Relaxed point defects in PtGeSb (Pbca)

Each is one defect in a periodic cell, named by the atoms that it adds and removes. Nearby atoms may have rearranged, and its site needn't be the most stable one. Unless it was free, the lattice is the bulk crystal's, which may come from another functional.

One Pt vacancy (Ge32Pt31Sb32, charge -2), relaxed in r2SCAN:
95
Lattice="0 -12.9876 0 0 -6.4938 11.6254 -12.9205 -6.4938 0" pbc="T T T"
Ge -10.727 -17.741 0.883
Ge -11.981 -14.553 0.867
Ge -5.51 -14.538 0.861
Ge -10.651 -11.281 0.859
Ge -4.129 -11.341 0.905
Ge -5.526 -8.063 0.862
Ge -4.164 -4.824 0.861
Ge -11.961 -7.917 1.008
Pt -9.675 -15.459 1.276
Pt -12.905 -12.245 1.289
Pt -6.434 -12.249 1.295
Pt -9.711 -9.013 1.303
Pt -3.266 -8.988 1.278
Pt -6.435 -5.767 1.282
Pt -3.283 -2.519 1.297
Sb -0.795 -9.882 1.848
Sb -7.222 -16.255 2.007
Sb -8.924 -12.984 2.015
Sb -7.233 -9.773 2.025
Sb -8.93 -6.5 2.002
Sb -2.449 -6.538 2.026
Sb -0.774 -3.263 2.038
Sb -2.362 -13.049 2.072
Sb -12.143 -19.636 3.559
Sb -10.474 -16.262 3.742
Sb -4.005 -16.239 3.787
Sb -12.157 -13.01 3.778
Sb -5.687 -13.011 3.777
Sb -10.478 -9.756 3.79
Sb -4.01 -9.745 3.775
Sb -5.711 -6.509 3.776
Pt -9.69 -18.739 4.501
Pt -6.487 -15.488 4.522
Pt -9.674 -12.234 4.526
Pt -3.234 -12.244 4.521
Pt -6.482 -8.991 4.523
Pt -0.02 -9.011 4.481
Pt -3.216 -5.748 4.528
Pt -0.044 -15.511 4.555
Ge -0.916 -11.342 4.793
Ge -7.422 -17.795 4.927
Ge -8.76 -14.56 4.92
Ge -7.4 -11.303 4.923
Ge -8.753 -8.058 4.909
Ge -2.279 -8.068 4.922
Ge -2.296 -14.548 4.953
Ge -0.947 -4.824 4.961
Ge -11.979 -21.183 6.682
Ge -10.646 -17.942 6.651
Ge -4.172 -17.927 6.687
Ge -11.991 -14.695 6.671
Ge -5.516 -14.685 6.694
Ge -10.64 -11.435 6.696
Ge -4.178 -11.431 6.682
Ge -5.504 -8.189 6.687
Pt -9.709 -20.241 7.091
Pt -12.896 -17.018 7.051
Pt -6.44 -16.988 7.097
Pt -9.717 -13.752 7.096
Pt -3.25 -13.75 7.12
Pt -12.899 -10.514 7.146
Pt -6.438 -10.492 7.096
Pt -3.234 -7.26 7.107
Sb -7.217 -19.473 7.824
Sb -8.936 -16.246 7.819
Sb -7.229 -12.977 7.829
Sb -0.757 -12.984 7.817
Sb -2.449 -9.759 7.825
Sb -8.921 -9.742 7.827
Sb -2.456 -16.251 7.864
Sb -0.749 -6.504 7.88
Sb -10.47 -19.445 9.597
Sb -3.983 -19.445 9.617
Sb -12.16 -16.169 9.581
Sb -5.687 -16.203 9.601
Sb -10.465 -12.936 9.647
Sb -4.006 -12.95 9.615
Sb -5.676 -9.701 9.599
Sb -12.163 -22.709 9.658
Pt -9.65 -23.435 10.339
Pt -6.47 -20.198 10.321
Pt -9.671 -16.957 10.318
Pt -6.492 -13.712 10.327
Pt -0.025 -13.701 10.325
Pt -3.187 -10.46 10.328
Pt -3.197 -16.966 10.361
Pt -0.008 -7.184 10.422
Ge -8.738 -21.142 10.749
Ge -7.401 -17.9 10.77
Ge -8.752 -14.664 10.78
Ge -2.287 -14.658 10.758
Ge -7.4 -11.402 10.767
Ge -0.927 -11.397 10.759
Ge -2.274 -8.146 10.813
Ge -0.923 -17.903 10.991

One Pt vacancy (Ge32Pt31Sb32, charge -1, atomic moments summing to 0.7 μB), relaxed in r2SCAN:
95
Lattice="0 -12.9876 0 0 -6.4938 11.6254 -12.9205 -6.4938 0" pbc="T T T"
Ge -10.711 -17.745 0.863
Ge -11.986 -14.551 0.862
Ge -5.512 -14.545 0.859
Ge -10.65 -11.281 0.854
Ge -4.161 -11.318 0.886
Ge -5.526 -8.06 0.865
Ge -4.167 -4.819 0.861
Ge -11.973 -7.926 0.989
Pt -9.693 -15.469 1.28
Pt -6.444 -12.254 1.294
Pt -12.904 -12.247 1.287
Pt -9.717 -9.006 1.307
Pt -3.264 -8.993 1.287
Pt -6.442 -5.762 1.286
Pt -3.27 -2.515 1.303
Sb -0.788 -9.886 1.865
Sb -7.23 -16.256 2.013
Sb -8.933 -12.99 2.014
Sb -7.235 -9.773 2.024
Sb -8.933 -6.51 2.003
Sb -2.451 -6.53 2.022
Sb -0.771 -3.266 2.037
Sb -2.406 -13.015 2.055
Sb -12.157 -19.628 3.584
Sb -10.464 -16.257 3.755
Sb -4.001 -16.238 3.794
Sb -12.167 -13.009 3.779
Sb -5.705 -13.008 3.785
Sb -10.471 -9.751 3.797
Sb -4.003 -9.744 3.786
Sb -5.71 -6.513 3.783
Pt -9.689 -18.747 4.496
Pt -6.486 -15.489 4.522
Pt -9.681 -12.239 4.525
Pt -3.234 -12.247 4.521
Pt -6.481 -8.993 4.523
Pt -0.016 -9.01 4.477
Pt -3.219 -5.751 4.527
Pt -0.039 -15.513 4.554
Ge -0.923 -11.339 4.806
Ge -7.421 -17.796 4.928
Ge -8.753 -14.557 4.929
Ge -7.411 -11.3 4.93
Ge -8.747 -8.062 4.925
Ge -2.272 -8.066 4.929
Ge -2.29 -14.551 4.955
Ge -0.953 -4.825 4.96
Ge -11.978 -21.179 6.683
Ge -10.64 -17.942 6.651
Ge -4.171 -17.93 6.69
Ge -11.988 -14.693 6.669
Ge -5.516 -14.685 6.693
Ge -10.638 -11.435 6.696
Ge -4.178 -11.432 6.685
Ge -5.504 -8.191 6.69
Pt -9.707 -20.242 7.093
Pt -12.892 -17.015 7.05
Pt -6.438 -16.991 7.096
Pt -9.716 -13.752 7.098
Pt -3.249 -13.751 7.117
Pt -12.897 -10.511 7.137
Pt -6.438 -10.493 7.097
Pt -3.234 -7.262 7.107
Sb -7.217 -19.474 7.825
Sb -8.928 -16.247 7.82
Sb -7.226 -12.977 7.831
Sb -0.758 -12.981 7.818
Sb -2.445 -9.759 7.826
Sb -8.917 -9.742 7.829
Sb -2.453 -16.249 7.862
Sb -0.75 -6.502 7.87
Sb -12.16 -22.703 9.643
Sb -10.461 -19.445 9.601
Sb -3.978 -19.446 9.618
Sb -12.16 -16.172 9.578
Sb -5.688 -16.202 9.598
Sb -10.459 -12.942 9.642
Sb -3.997 -12.949 9.617
Sb -5.675 -9.701 9.599
Pt -9.651 -23.438 10.334
Pt -6.47 -20.198 10.323
Pt -9.67 -16.953 10.318
Pt -6.483 -13.711 10.329
Pt -0.019 -13.701 10.323
Pt -3.188 -10.459 10.331
Pt -3.196 -16.962 10.361
Pt -0.003 -7.188 10.408
Ge -8.736 -21.146 10.753
Ge -7.402 -17.902 10.766
Ge -8.745 -14.666 10.779
Ge -2.281 -14.657 10.764
Ge -7.398 -11.403 10.763
Ge -0.927 -11.398 10.757
Ge -2.265 -8.15 10.807
Ge -0.915 -17.913 10.953

One Ge vacancy (Ge31Pt32Sb32, charge -1, atomic moments summing to 0.6 μB), relaxed in r2SCAN:
95
Lattice="0 -12.9876 0 0 -6.4938 11.6254 -12.9205 -6.4938 0" pbc="T T T"
Ge -11.992 -8.066 0.839
Ge -10.645 -17.788 0.87
Ge -11.985 -14.552 0.888
Ge -5.521 -14.556 0.864
Ge -10.641 -11.297 0.863
Ge -4.181 -11.309 0.853
Ge -5.528 -8.059 0.874
Ge -4.167 -4.814 0.863
Pt -12.905 -18.744 1.284
Pt -9.724 -15.494 1.32
Pt -12.892 -12.255 1.311
Pt -6.446 -12.253 1.299
Pt -9.723 -9 1.302
Pt -3.27 -9.007 1.292
Pt -6.442 -5.76 1.296
Pt -3.254 -2.509 1.286
Sb -7.243 -16.261 2.024
Sb -8.935 -13.005 2.03
Sb -2.464 -13.011 2.01
Sb -7.246 -9.77 2.03
Sb -0.782 -9.79 1.993
Sb -8.93 -6.512 2.02
Sb -2.449 -6.518 2.019
Sb -0.769 -3.277 2.02
Sb -12.183 -19.487 3.789
Sb -10.514 -16.216 3.838
Sb -4.004 -16.24 3.781
Sb -5.708 -13.012 3.791
Sb -10.478 -9.741 3.793
Sb -4.011 -9.746 3.794
Sb -5.714 -6.513 3.798
Sb -12.18 -13.037 3.855
Pt -0.087 -9.014 4.437
Pt -9.689 -18.728 4.522
Pt -6.499 -15.495 4.518
Pt -0.032 -15.478 4.512
Pt -9.692 -12.234 4.537
Pt -3.224 -12.246 4.518
Pt -6.497 -9.001 4.535
Pt -3.224 -5.744 4.518
Ge -7.427 -17.798 4.939
Ge -2.291 -14.552 4.94
Ge -7.416 -11.309 4.933
Ge -0.954 -11.283 4.95
Ge -2.276 -8.061 4.931
Ge -8.762 -14.546 4.964
Ge -8.763 -8.054 4.954
Ge -0.955 -4.806 4.954
Ge -11.977 -21.167 6.676
Ge -10.679 -17.875 6.66
Ge -4.172 -17.946 6.693
Ge -5.504 -14.718 6.663
Ge -10.634 -11.409 6.692
Ge -4.17 -11.42 6.679
Ge -5.515 -8.175 6.688
Pt -9.721 -20.213 7.112
Pt -6.443 -16.993 7.1
Pt -3.264 -13.757 7.105
Pt -9.59 -13.642 7.135
Pt -0.034 -10.578 7.123
Pt -12.892 -10.486 7.096
Pt -6.445 -10.488 7.103
Pt -3.225 -7.268 7.084
Sb -0.505 -6.703 7.651
Sb -7.231 -19.462 7.84
Sb -2.441 -16.265 7.831
Sb -8.926 -16.196 7.823
Sb -0.778 -13.013 7.85
Sb -8.927 -9.719 7.846
Sb -2.447 -9.747 7.835
Sb -7.13 -12.963 7.863
Sb -12.13 -16.188 9.534
Sb -12.154 -22.702 9.594
Sb -3.955 -19.456 9.575
Sb -10.463 -19.439 9.619
Sb -5.685 -16.209 9.602
Sb -3.986 -12.959 9.621
Sb -10.439 -12.939 9.613
Sb -5.669 -9.701 9.595
Pt -9.661 -23.444 10.344
Pt -6.469 -20.207 10.333
Pt -9.661 -16.96 10.333
Pt -3.195 -16.972 10.325
Pt -6.484 -13.718 10.346
Pt -0.023 -13.721 10.347
Pt -3.188 -10.478 10.332
Pt 0 -7.23 10.302
Ge -0.934 -17.949 10.707
Ge -2.26 -8.182 10.75
Ge -8.747 -21.144 10.79
Ge -7.401 -17.906 10.764
Ge -8.748 -14.666 10.778
Ge -2.28 -14.681 10.769
Ge -7.393 -11.39 10.778
Ge -0.899 -11.387 10.762

One Sb vacancy (Ge32Pt32Sb31, charge +1), relaxed in r2SCAN:
95
Lattice="0 -12.9876 0 0 -6.4938 11.6254 -12.9205 -6.4938 0" pbc="T T T"
Ge -11.979 -8.11 0.707
Ge -10.636 -17.799 0.869
Ge -5.515 -14.555 0.867
Ge -11.965 -14.541 0.853
Ge -10.597 -11.302 0.881
Ge -4.17 -11.294 0.873
Ge -5.516 -8.048 0.856
Ge -4.184 -4.788 0.874
Pt -12.894 -18.727 1.336
Pt -9.713 -15.494 1.289
Pt -6.433 -12.259 1.32
Pt -12.88 -12.227 1.293
Pt -9.701 -9.002 1.286
Pt -3.249 -8.987 1.286
Pt -6.443 -5.756 1.296
Pt -3.246 -2.504 1.291
Sb -7.231 -16.264 2.022
Sb -8.915 -13.025 2.036
Sb -2.454 -13.006 2.016
Sb -7.218 -9.762 2.03
Sb -0.759 -9.752 1.992
Sb -8.924 -6.521 2.01
Sb -2.461 -6.511 2.02
Sb -0.742 -3.245 2.016
Sb -12.123 -19.532 3.764
Sb -10.443 -16.245 3.775
Sb -3.991 -16.229 3.784
Sb -12.152 -13.001 3.8
Sb -5.696 -13.004 3.805
Sb -10.449 -9.736 3.781
Sb -3.991 -9.739 3.787
Sb -5.699 -6.51 3.792
Pt -9.66 -18.742 4.514
Pt -6.475 -15.488 4.524
Pt -0.02 -15.487 4.526
Pt -9.666 -12.232 4.529
Pt -3.215 -12.233 4.522
Pt -6.473 -8.996 4.525
Pt -0.016 -8.996 4.487
Pt -3.209 -5.739 4.516
Ge -7.407 -17.791 4.926
Ge -2.279 -14.547 4.943
Ge -7.406 -11.292 4.946
Ge -0.924 -11.314 4.85
Ge -8.731 -8.062 4.946
Ge -0.95 -4.798 4.932
Ge -8.739 -14.554 4.958
Ge -2.274 -8.059 4.956
Ge -11.97 -21.182 6.702
Ge -10.666 -17.96 6.656
Ge -4.195 -17.92 6.673
Ge -12.003 -14.712 6.71
Ge -5.528 -14.668 6.69
Ge -10.643 -11.432 6.686
Ge -4.147 -11.395 6.702
Ge -5.503 -8.182 6.685
Pt -12.912 -17.057 7.006
Pt -9.703 -20.247 7.104
Pt -6.475 -16.982 7.099
Pt -9.722 -13.741 7.1
Pt -3.252 -13.738 7.093
Pt -12.908 -10.494 7.098
Pt -6.429 -10.483 7.106
Pt -3.249 -7.24 7.102
Sb -7.217 -19.476 7.824
Sb -2.478 -16.225 7.84
Sb -7.236 -12.961 7.83
Sb -0.757 -12.974 7.805
Sb -8.922 -9.745 7.839
Sb -2.398 -9.725 7.842
Sb -0.767 -6.493 7.833
Sb -9.009 -16.239 7.877
Sb -12.159 -22.69 9.603
Sb -3.994 -19.463 9.619
Sb -10.45 -19.402 9.603
Sb -5.728 -16.164 9.581
Sb -10.495 -12.988 9.6
Sb -4.022 -12.95 9.579
Sb -5.7 -9.717 9.604
Pt -9.673 -23.468 10.329
Pt -6.486 -20.217 10.328
Pt -3.236 -16.957 10.333
Pt -6.492 -13.693 10.326
Pt -0.016 -13.68 10.308
Pt -3.202 -10.456 10.322
Pt -0.047 -7.151 10.301
Pt -9.571 -16.98 10.407
Ge -2.306 -14.657 10.745
Ge -8.767 -21.159 10.752
Ge -7.342 -17.933 10.783
Ge -0.958 -17.906 10.787
Ge -8.75 -14.647 10.755
Ge -7.421 -11.418 10.761
Ge -2.234 -8.169 10.771
Ge -1.112 -11.564 10.858

One Sb vacancy (Ge32Pt32Sb31, charge -1), relaxed in r2SCAN:
95
Lattice="0 -12.9876 0 0 -6.4938 11.6254 -12.9205 -6.4938 0" pbc="T T T"
Ge -11.978 -8.111 0.685
Ge -11.982 -14.548 0.85
Ge -10.64 -17.798 0.874
Ge -5.518 -14.557 0.866
Ge -10.6 -11.296 0.868
Ge -4.167 -11.305 0.872
Ge -5.519 -8.048 0.854
Ge -4.182 -4.791 0.87
Pt -12.886 -18.737 1.341
Pt -9.719 -15.491 1.289
Pt -6.437 -12.26 1.317
Pt -12.879 -12.226 1.281
Pt -9.703 -8.996 1.285
Pt -3.256 -8.991 1.275
Pt -6.445 -5.758 1.301
Pt -3.248 -2.505 1.29
Sb -7.242 -16.264 2.017
Sb -8.924 -13.019 2.029
Sb -2.443 -13.01 2.017
Sb -7.224 -9.761 2.023
Sb -0.777 -9.759 2.007
Sb -8.933 -6.516 2.025
Sb -2.46 -6.514 2.008
Sb -0.738 -3.241 2.005
Sb -12.159 -19.489 3.79
Sb -10.477 -16.238 3.796
Sb -3.998 -16.223 3.784
Sb -12.165 -13.002 3.791
Sb -5.701 -12.999 3.802
Sb -10.455 -9.723 3.777
Sb -3.992 -9.734 3.785
Sb -5.701 -6.5 3.796
Pt -9.675 -18.728 4.532
Pt -6.49 -15.476 4.519
Pt -0.017 -15.475 4.52
Pt -9.681 -12.225 4.523
Pt -3.216 -12.232 4.519
Pt -6.478 -8.993 4.521
Pt -0.033 -8.967 4.472
Pt -3.206 -5.731 4.504
Ge -7.417 -17.782 4.934
Ge -8.758 -14.555 4.947
Ge -2.277 -14.544 4.938
Ge -7.413 -11.293 4.942
Ge -0.945 -11.272 4.913
Ge -8.738 -8.052 4.943
Ge -2.272 -8.05 4.944
Ge -0.944 -4.792 4.924
Ge -11.969 -21.186 6.7
Ge -10.658 -17.934 6.717
Ge -4.187 -17.929 6.667
Ge -5.528 -14.674 6.687
Ge -10.646 -11.44 6.681
Ge -4.14 -11.396 6.702
Ge -5.496 -8.183 6.681
Ge -11.99 -14.808 6.776
Pt -9.7 -20.245 7.104
Pt -12.912 -17.069 7.053
Pt -6.453 -16.983 7.102
Pt -9.722 -13.754 7.102
Pt -3.251 -13.749 7.09
Pt -12.905 -10.506 7.099
Pt -6.425 -10.488 7.104
Pt -3.24 -7.244 7.105
Sb -7.212 -19.476 7.821
Sb -2.468 -16.245 7.839
Sb -7.234 -12.969 7.822
Sb -0.762 -12.977 7.797
Sb -8.924 -9.748 7.838
Sb -2.375 -9.73 7.841
Sb -0.744 -6.521 7.815
Sb -8.962 -16.243 7.869
Sb -12.153 -22.698 9.603
Sb -3.983 -19.467 9.62
Sb -10.458 -19.402 9.6
Sb -5.713 -16.165 9.58
Sb -10.497 -12.993 9.597
Sb -4.015 -12.951 9.576
Sb -5.694 -9.717 9.599
Pt -9.674 -23.475 10.334
Pt -6.484 -20.215 10.323
Pt -3.227 -16.959 10.333
Pt -6.486 -13.691 10.325
Pt -0.018 -13.688 10.302
Pt -3.2 -10.456 10.316
Pt -0.051 -7.145 10.297
Pt -9.575 -16.976 10.397
Ge -8.768 -21.158 10.749
Ge -2.299 -14.659 10.741
Ge -7.342 -17.924 10.78
Ge -0.95 -17.909 10.792
Ge -8.745 -14.643 10.751
Ge -1.086 -11.548 10.831
Ge -7.416 -11.413 10.77
Ge -2.224 -8.181 10.766

One interstitial Pt atom (Ge32Pt33Sb32, charge +2), loosely relaxed in r2SCAN:
97
Lattice="0 -12.9876 0 0 -6.4938 11.6254 -12.9205 -6.4938 0" pbc="T T T"
Ge -5.432 -14.477 0.791
Ge -10.663 -17.819 0.87
Ge -11.996 -14.547 0.853
Ge -10.639 -11.311 0.863
Ge -4.172 -11.312 0.87
Ge -11.995 -8.081 0.863
Ge -5.499 -8.14 0.876
Ge -4.203 -4.841 0.872
Pt -12.911 -18.773 1.296
Pt -9.739 -15.492 1.262
Pt -12.895 -12.262 1.293
Pt -6.438 -12.255 1.298
Pt -9.735 -9.02 1.295
Pt -3.232 -9.025 1.299
Pt -3.254 -2.529 1.298
Pt -6.45 -5.921 1.371
Sb -8.921 -13.006 2.022
Sb -2.462 -13.029 2.03
Sb -7.251 -9.797 2.039
Sb -0.756 -9.797 2.023
Sb -8.959 -6.57 2.049
Sb -2.458 -6.527 2.022
Sb -0.784 -3.295 2.03
Sb -7.376 -16.556 2.337
Sb -12.169 -19.506 3.79
Sb -10.44 -16.228 3.801
Sb -4.005 -16.242 3.793
Sb -12.17 -13.004 3.789
Sb -5.699 -13.008 3.784
Sb -10.478 -9.752 3.786
Sb -3.989 -9.754 3.789
Sb -5.69 -6.559 3.85
Pt -9.684 -18.75 4.54
Pt -0.034 -15.49 4.521
Pt -9.684 -12.236 4.525
Pt -3.217 -12.244 4.526
Pt -6.488 -9.026 4.54
Pt -0.016 -8.989 4.518
Pt -3.218 -5.744 4.532
Pt -6.461 -15.459 4.575
Ge -2.289 -14.555 4.949
Ge -7.409 -11.318 4.929
Ge -0.951 -11.297 4.922
Ge -2.279 -8.058 4.939
Ge -0.959 -4.805 4.934
Ge -7.405 -17.849 5.012
Ge -8.727 -14.528 4.964
Ge -8.755 -8.088 4.953
Ge -11.989 -21.17 6.675
Ge -10.645 -17.895 6.661
Ge -4.178 -17.914 6.683
Ge -11.976 -14.673 6.686
Ge -5.511 -14.661 6.731
Ge -10.656 -11.426 6.671
Ge -4.188 -11.428 6.672
Ge -5.515 -8.164 6.673
Pt -9.723 -20.237 7.088
Pt -12.909 -16.978 7.087
Pt -6.436 -16.964 7.109
Pt -9.713 -13.732 7.109
Pt -3.253 -13.735 7.11
Pt -12.905 -10.49 7.092
Pt -6.453 -10.5 7.107
Pt -3.235 -7.24 7.099
Sb -7.232 -19.456 7.788
Sb -8.925 -16.22 7.835
Sb -2.461 -16.231 7.839
Sb -7.23 -12.963 7.843
Sb -0.779 -12.966 7.816
Sb -8.949 -9.744 7.816
Sb -2.468 -9.739 7.831
Sb -0.755 -6.474 7.833
Sb -10.583 -19.329 9.501
Sb -5.566 -9.571 9.494
Sb -12.198 -22.689 9.587
Sb -3.943 -19.433 9.595
Sb -12.169 -16.183 9.592
Sb -5.681 -16.221 9.6
Sb -10.474 -12.971 9.599
Sb -4.007 -12.961 9.623
Pt -6.435 -20.037 10.231
Pt -9.727 -23.448 10.312
Pt -9.694 -16.953 10.324
Pt -3.198 -16.966 10.338
Pt -6.472 -13.774 10.333
Pt -0.049 -13.704 10.315
Pt -3.201 -10.471 10.342
Pt -0.022 -7.22 10.332
Ge -8.965 -20.99 10.666
Ge -7.43 -17.867 10.772
Ge -0.948 -17.921 10.771
Ge -8.764 -14.696 10.762
Ge -2.294 -14.665 10.773
Ge -0.949 -11.407 10.766
Ge -2.274 -8.182 10.774
Ge -7.605 -11.709 10.865
Pt -7.233 -22.416 11.502

One interstitial Pt atom (Ge32Pt33Sb32, charge +4), relaxed in r2SCAN:
97
Lattice="0 -12.9876 0 0 -6.4938 11.6254 -12.9205 -6.4938 0" pbc="T T T"
Pt -12.24 -16.358 0.06
Ge -5.519 -14.55 0.85
Ge -4.21 -11.304 0.847
Ge -11.968 -8.081 0.848
Ge -10.493 -17.899 0.911
Ge -11.698 -14.188 0.94
Ge -10.634 -11.261 0.871
Ge -5.532 -8.072 0.86
Ge -4.193 -4.815 0.857
Pt -9.647 -15.526 1.326
Pt -6.452 -12.262 1.288
Pt -0.009 -12.327 1.329
Pt -9.702 -9.001 1.296
Pt -3.292 -9.022 1.301
Pt -6.445 -5.78 1.31
Pt -0.015 -5.684 1.303
Pt -3.267 -2.512 1.285
Sb -7.183 -16.282 2.046
Sb -8.907 -12.995 2.033
Sb -2.518 -13.025 2.021
Sb -7.23 -9.788 2.03
Sb -2.482 -6.521 2.008
Sb -0.791 -3.233 2.034
Sb -8.859 -6.612 2.09
Sb -0.928 -9.885 2.151
Sb -12.155 -19.5 3.799
Sb -10.434 -16.251 3.825
Sb -4.008 -16.246 3.782
Sb -12.162 -13.022 3.809
Sb -5.707 -13.019 3.788
Sb -10.462 -9.761 3.786
Sb -4.012 -9.748 3.807
Sb -5.708 -6.525 3.806
Pt -9.665 -18.74 4.534
Pt -6.48 -15.494 4.533
Pt -0.031 -15.503 4.524
Pt -9.674 -12.257 4.51
Pt -3.222 -12.25 4.524
Pt -6.488 -9.009 4.541
Pt -0.02 -8.993 4.524
Pt -3.234 -5.756 4.511
Ge -7.405 -17.799 4.948
Ge -2.296 -14.569 4.949
Ge -7.408 -11.319 4.933
Ge -0.988 -4.819 4.88
Ge -8.728 -14.561 4.954
Ge -0.955 -11.325 4.957
Ge -8.746 -8.082 4.966
Ge -2.288 -8.061 4.96
Ge -11.982 -21.09 6.602
Ge -10.654 -11.461 6.646
Ge -10.639 -17.895 6.676
Ge -4.197 -17.929 6.67
Ge -11.969 -14.683 6.692
Ge -5.512 -14.683 6.688
Ge -4.187 -11.431 6.67
Ge -5.519 -8.188 6.697
Pt -0.016 -4.045 7.022
Pt -9.705 -20.213 7.095
Pt -12.911 -16.978 7.106
Pt -6.442 -16.984 7.101
Pt -9.701 -13.752 7.1
Pt -3.253 -13.743 7.106
Pt -6.448 -10.496 7.096
Pt -3.257 -7.246 7.101
Sb -7.217 -19.459 7.835
Sb -8.915 -16.234 7.847
Sb -2.48 -16.246 7.819
Sb -7.218 -12.979 7.832
Sb -0.786 -12.959 7.847
Sb -8.941 -9.751 7.806
Sb -2.484 -9.735 7.844
Sb -0.772 -6.491 7.836
Sb -11.977 -22.466 9.191
Sb -4.014 -19.457 9.589
Sb -10.425 -19.432 9.607
Sb -12.153 -16.204 9.603
Sb -5.709 -16.206 9.588
Sb -10.466 -12.976 9.594
Sb -4.019 -12.961 9.602
Sb -5.719 -9.697 9.598
Pt -9.659 -23.462 10.342
Pt -6.476 -20.204 10.323
Pt -9.669 -16.965 10.333
Pt -3.238 -16.969 10.315
Pt -6.493 -13.724 10.327
Pt -3.237 -10.487 10.33
Pt -0.034 -7.231 10.323
Pt -0.027 -13.739 10.352
Ge -8.713 -21.151 10.767
Ge -1.073 -18.001 10.83
Ge -7.409 -17.909 10.76
Ge -8.749 -14.674 10.755
Ge -2.314 -14.675 10.774
Ge -7.404 -11.44 10.767
Ge -0.968 -11.412 10.755
Ge -2.297 -8.188 10.752

One interstitial Pt atom (Ge32Pt33Sb32, charge -2), relaxed in r2SCAN:
97
Lattice="0 -12.9876 0 0 -6.4938 11.6254 -12.9205 -6.4938 0" pbc="T T T"
Ge -10.892 -17.63 0.601
Ge -5.493 -14.543 0.832
Ge -12.018 -14.546 0.866
Ge -10.642 -11.366 0.857
Ge -4.148 -11.315 0.86
Ge -5.516 -8.102 0.866
Ge -11.993 -8.04 0.896
Ge -4.119 -4.806 0.868
Pt -9.722 -15.3 1.206
Pt -0.045 -12.229 1.247
Pt -12.916 -12.256 1.299
Pt -6.406 -12.27 1.272
Pt -9.777 -9.095 1.253
Pt -3.254 -9.012 1.29
Pt -6.337 -5.776 1.265
Pt -3.249 -2.495 1.278
Sb -7.209 -16.242 2.03
Sb -8.885 -12.989 2.05
Sb -2.451 -13.022 2.038
Sb -2.443 -6.532 2.043
Sb -0.784 -3.265 2.028
Sb -7.224 -9.856 2.052
Sb -0.793 -9.757 2.06
Sb -8.542 -7.029 2.214
Pt -9.387 -17.714 2.352
Sb -12.085 -19.519 3.76
Sb -4.01 -16.238 3.773
Sb -12.151 -12.99 3.791
Sb -5.667 -13.008 3.772
Sb -10.488 -9.762 3.782
Sb -3.996 -9.755 3.785
Sb -5.648 -6.516 3.79
Sb -10.504 -16.12 3.976
Pt -6.472 -15.477 4.533
Pt -0.043 -15.478 4.519
Pt -9.657 -12.223 4.545
Pt -3.192 -12.23 4.531
Pt -3.194 -5.721 4.54
Pt -6.449 -9.013 4.551
Pt -0.062 -8.97 4.565
Pt -9.666 -18.752 4.764
Ge -2.29 -14.547 4.933
Ge -7.381 -11.306 4.929
Ge -0.899 -11.324 4.925
Ge -8.729 -8.079 4.916
Ge -2.306 -8.047 4.94
Ge -0.926 -4.792 4.939
Ge -7.376 -17.8 4.964
Ge -8.698 -14.496 4.968
Ge -11.986 -21.161 6.668
Ge -4.16 -17.901 6.693
Ge -11.989 -14.656 6.727
Ge -5.513 -14.667 6.697
Ge -10.633 -11.415 6.68
Ge -4.164 -11.417 6.681
Ge -5.515 -8.178 6.701
Ge -10.648 -17.883 6.777
Pt -9.715 -20.251 7.121
Pt -12.911 -16.968 7.13
Pt -6.416 -16.973 7.115
Pt -9.703 -13.732 7.127
Pt -3.251 -13.732 7.099
Pt -12.89 -10.49 7.11
Pt -6.423 -10.494 7.101
Pt -3.249 -7.236 7.104
Sb -7.226 -19.459 7.83
Sb -2.445 -16.215 7.833
Sb -0.768 -12.966 7.83
Sb -8.907 -9.734 7.796
Sb -2.458 -9.727 7.837
Sb -0.771 -6.462 7.844
Sb -8.896 -16.219 7.864
Sb -7.218 -12.965 7.852
Sb -12.153 -22.67 9.583
Sb -10.483 -19.451 9.59
Sb -4.008 -19.446 9.597
Sb -12.141 -16.202 9.62
Sb -5.683 -16.197 9.614
Sb -10.463 -12.97 9.612
Sb -4.016 -12.952 9.601
Sb -5.673 -9.708 9.596
Pt -9.654 -23.435 10.252
Pt -6.474 -20.205 10.304
Pt -9.661 -16.986 10.332
Pt -3.205 -16.963 10.321
Pt -6.494 -13.721 10.343
Pt -0.044 -13.712 10.327
Pt -3.191 -10.471 10.325
Pt -0.025 -7.227 10.333
Ge -8.746 -21.129 10.71
Ge -0.955 -17.906 10.712
Ge -7.393 -17.913 10.756
Ge -8.773 -14.664 10.773
Ge -2.306 -14.656 10.76
Ge -7.391 -11.399 10.779
Ge -0.933 -11.408 10.774
Ge -2.29 -8.163 10.754
